Relaxed structures from a DFT study of a Si dangling bond (backed by two Si and one Ge, a centre of the Pb family) near the interface of SiO2 on Si0.75Ge0.25(001) strained to Si

They can include metastable forms and reference structures, such as a clean host or a free molecule. Learned potentials proposed many of the starting structures, and made any amorphous part.

A reaction's end (ClGe20H7O69Si113), relaxed in HSE06:
210
Lattice="10.8886 0 0 0 10.8886 0 0.5327 0.1803 30.2467" pbc="T T T"
O 2.833 8.189 0.182
O 8.334 2.711 0.276
Si 4.423 4.121 0.643
Si 1.677 7.093 0.617
Si 1.297 1.27 0.721
Si 3.949 9.313 0.654
Si 7.258 1.565 0.778
Si 7.474 7.376 0.783
Si 9.164 9.106 0.761
Si 9.453 3.774 0.859
Si 2.836 5.415 1.862
Si 2.83 0.027 1.988
Si 8.334 5.521 1.986
Si 0.11 8.196 1.978
Si 5.598 8.199 1.957
Si 5.689 2.767 2.062
Si 8.302 10.847 2.104
Si 0.061 2.597 2.187
Si 4.219 1.401 3.33
Si 1.517 4.065 3.321
Si 4.218 6.775 3.27
Si 7.007 4.147 3.405
Si 9.711 6.805 3.385
Si 1.479 9.545 3.357
Si 6.865 9.548 3.415
Si 9.621 1.274 3.526
Si 2.885 2.758 4.715
Si 2.882 8.167 4.659
Si 8.307 8.186 4.713
Si 8.319 2.753 4.781
Ge 0.153 5.405 4.76
Ge 5.543 5.443 4.75
Ge 0.13 10.815 4.847
Ge 5.515 10.909 4.791
Ge 1.546 6.83 6.131
Ge 6.953 6.838 6.147
Si 4.16 9.496 6.141
Ge 1.524 1.395 6.151
Ge 6.937 1.409 6.176
Si 4.197 4.076 6.159
Si 9.669 4.057 6.177
Si 9.615 9.474 6.195
Si 5.554 2.756 7.547
Si 2.877 5.444 7.541
Si 8.311 5.425 7.518
Si 11.01 8.149 7.528
Si 5.549 8.193 7.526
Si 2.847 10.867 7.526
Si 8.297 10.884 7.545
Si 11.016 2.725 7.556
Si 4.187 1.375 8.857
Si 9.637 1.372 8.912
Si 1.517 4.068 8.887
Si 6.955 4.081 8.895
Si 4.209 6.831 8.906
Si 9.657 6.787 8.872
Si 1.479 9.512 8.882
Si 6.921 9.533 8.889
Si 2.882 2.729 10.25
Si 8.301 8.159 10.205
Si 8.298 2.743 10.29
Ge 5.576 5.436 10.283
Ge 11.009 5.406 10.266
Si 2.854 8.204 10.266
Ge 5.524 10.909 10.258
Ge 10.992 10.859 10.288
Si 9.587 9.474 11.635
Ge 1.537 1.367 11.667
Ge 6.878 1.415 11.7
Si 4.214 4.053 11.669
Si 9.659 4.062 11.692
Ge 1.516 6.803 11.666
Ge 6.981 6.834 11.683
Si 4.165 9.571 11.675
Si 11.038 2.712 13.029
Si 2.913 5.419 13.035
Si 10.944 8.128 12.998
Si 5.557 8.239 12.981
Si 8.198 10.807 12.977
Si 8.338 5.431 13.076
Si 2.863 10.908 13.13
Si 5.513 2.776 13.156
Si 9.601 1.269 14.209
Si 4.282 6.859 14.329
Si 1.43 9.447 14.322
Si 1.554 4.06 14.377
Si 6.849 9.525 14.443
Si 6.966 4.131 14.465
Si 9.647 6.817 14.462
Si 4.156 1.426 14.577
Si 8.358 2.636 15.634
Si 2.809 8.105 15.649
Si 10.893 10.771 15.577
Ge 11.087 5.425 15.763
Ge 5.788 5.741 15.819
Si 8.275 8.217 15.783
Si 2.993 2.997 15.95
Ge 5.537 10.922 15.941
O 0.99 0.992 16.264
Si 10.006 3.673 16.909
Si 7.312 1.171 17.129
Si 4.228 4.61 17.072
Si 1.816 6.552 17.097
Si 4 9.448 17.097
Si 9.421 9.753 17.072
Si 0.721 2.086 17.425
O 2.223 2.714 17.426
Ge 7.012 7.131 17.501
O 3.042 5.608 17.628
O 8.367 10.9 17.616
H 9.521 4.088 18.232
O 5.09 4.053 18.335
O 6.881 2.064 18.42
O 1.094 7.184 18.403
O 9.983 8.941 18.379
Cl 2.571 10.239 18.379
H 4.604 1.322 18.489
H 3.977 1.716 18.457
Si 5.419 8.499 18.628
O 11.091 1.322 18.753
Si 6.345 3.419 19.119
O 9.625 6.42 19.248
Si 10.652 7.68 19.155
O 7.575 4.471 19.254
Si 8.051 6.019 19.426
O 5.905 9.846 19.458
O 4.839 7.481 19.78
Si 10.871 1.301 20.349
O 5.813 3.066 20.584
O 11.087 8.194 20.622
O 9.294 1.226 20.747
O 0.641 2.651 20.901
O 0.673 10.841 20.936
O 7.764 6.368 20.998
Si 5.626 10.39 20.967
O 4.633 0.761 21.089
O 3.237 2.954 21.252
Si 4.596 7.641 21.378
Si 4.696 2.329 21.476
O 1.591 4.978 21.646
Si 10.942 9.487 21.576
O 7.034 10.874 21.564
O 3.066 7.247 21.699
Si 8.58 0.257 21.843
Si 1.768 3.359 21.802
O 4.947 9.169 21.788
O 9.358 9.729 21.824
O 5.541 6.664 22.237
Si 7.045 6.121 22.433
Si 2.332 6.09 22.552
O 7.014 4.557 22.875
O 5.206 2.557 22.995
O 0.783 9.215 22.981
O 8.721 0.935 23.292
O 1.502 2.834 23.302
O 3.456 5.265 23.367
O 1.34 6.748 23.632
O 7.739 6.968 23.623
Si 6.21 3.513 23.829
H 1.956 3.237 24.045
Si 0.676 8.12 24.159
O 10.037 7.804 24.499
Si 8.085 1.212 24.739
O 7.202 2.563 24.672
O 5.344 4.377 24.89
Si 3.922 5.127 24.894
Si 8.614 7.248 24.953
O 7.183 10.816 25.183
O 1.396 8.679 25.472
O 2.757 4.211 25.561
O 4.052 6.577 25.574
O 9.321 1.462 25.748
O 8.78 5.85 25.765
O 7.966 8.385 25.916
O 5.448 8.828 25.972
H 2.853 10.637 26.123
Si 6.886 9.564 26.174
O 0.766 2.695 26.401
Si 4.541 7.666 26.665
Si 2.154 9.464 26.659
Si 10.159 2.248 26.873
Si 2.039 3.575 26.858
O 9.371 3.628 27.22
Si 8.988 5.207 27.235
O 3.243 8.412 27.281
O 3.122 2.635 27.593
O 5.305 4.155 27.664
O 6.919 10.189 27.675
O 1.622 4.787 27.828
O 5.388 6.836 27.779
O 1.081 9.964 27.766
O 5.367 1.454 27.999
O 7.606 5.382 28.045
O 10.187 6.037 27.966
O 10.345 1.192 28.095
Si 4.574 2.833 28.266
Si 6.028 5.454 28.335
Si 6.156 0.244 28.743
Si 0.589 5.535 28.812
Si 11.028 10.779 28.795
O 9.933 9.761 29.432
O 1.401 6.728 29.535
H 7.728 7.315 29.597
O 5.114 10.21 29.57
O 7.225 0.95 29.718
O 4.421 3.143 29.848
O 10.93 4.464 29.88
O 5.786 5.369 29.942
H 2.389 2.408 30.015
O 0.983 0.364 30.083
